Relaxed structures from a DFT study of the aqueous cleavage of the Ga-N bond of [Ga(OH)3-NH2]⁻ (a cluster model of GaN in an alkali) by HCl; 3 further explicit waters, its parts already together

They can include metastable forms and fragments. Learned potentials proposed many of the starting structures.

The reactants' complex (1 Cl, 1 Ga, 12 H, 1 N and 6 O atoms, charge -1, singlet), relaxed in B3LYP-D4 in a continuum of water:
21
pbc="F F F"
O -1.204 0.83 0.845
Ga -0.577 0.995 -0.898
O -0.736 -0.558 -1.899
O -1.29 2.527 -1.636
N 1.408 1.149 -0.744
Cl 2.753 -1.326 0.911
O 0.176 -2.648 -0.379
O 0.867 0.584 2.663
O -1.764 -1.81 1.493
H -1.869 1.5 1.063
H -1.655 -0.731 -2.155
H -1.162 2.557 -2.596
H 1.848 1.223 -1.667
H 1.676 1.985 -0.215
H 1.837 0.334 -0.261
H -0.136 -1.925 -0.98
H 0.999 -2.289 0.022
H 0.112 0.706 2.04
H 1.467 -0.029 2.188
H -1.103 -2.226 0.896
H -1.645 -0.849 1.308

The products' complex (1 Cl, 1 Ga, 12 H, 1 N and 6 O atoms, charge -1, singlet), relaxed in B3LYP-D4 in a continuum of water:
21
pbc="F F F"
O -0.938 0.352 -0.687
Ga -0.977 -0.719 0.814
O 0.436 -1.931 0.749
O -0.791 0.316 2.353
N -1.023 -1.207 -2.994
Cl -2.926 -1.85 0.912
O 2.774 -0.527 1.196
O 1.431 1.862 1.905
O 0.76 2.386 -0.749
H -0.964 -0.192 -1.525
H 0.35 -2.619 1.426
H -1.578 0.856 2.521
H -1.228 -0.691 -3.853
H 0.105 1.625 -0.761
H -0.142 -1.701 -3.155
H 1.967 -1.073 1.029
H 2.404 0.341 1.47
H 0.614 1.353 2.141
H 1.249 2.161 0.984
H 0.223 3.182 -0.873
H -1.746 -1.925 -2.905

An intermediate (1 Cl, 1 Ga, 12 H, 1 N and 6 O atoms, charge -1, singlet), relaxed in B3LYP-D4 in a continuum of water:
21
pbc="F F F"
O 1.941 -0.853 1.778
Ga 0.436 -0.851 0.666
O -1.027 0.282 1.075
O 0.369 -1.926 -0.881
N 1.263 0.708 -0.473
Cl -0.632 -2.693 2.001
O -0.099 2.56 2.201
O -2.089 1.181 -1.298
O -0.832 -0.732 -2.941
H 1.827 -1.533 2.458
H -1.658 -0.194 1.635
H -0.038 -2.777 -0.663
H 2.152 0.443 -0.905
H 1.438 1.538 0.098
H 0.632 0.992 -1.227
H -0.452 1.715 1.813
H 0.68 2.285 2.706
H -1.753 0.876 -0.419
H -1.672 0.557 -1.932
H -0.124 -0.37 -3.494
H -0.363 -1.206 -2.195

A reactant or product on its own (1 Cl, 1 Ga, 3 H and 3 O atoms, charge -1, singlet), relaxed in B3LYP-D4 in a continuum of water:
8
pbc="F F F"
O -0.867 -0.387 -1.582
Ga 0.039 -0.023 -0.005
O -0.929 -0.688 1.431
O 0.227 1.814 0.181
Cl 2.081 -0.997 -0.061
H -0.36 -0.102 -2.357
H -0.946 -1.656 1.432
H 0.755 2.039 0.961
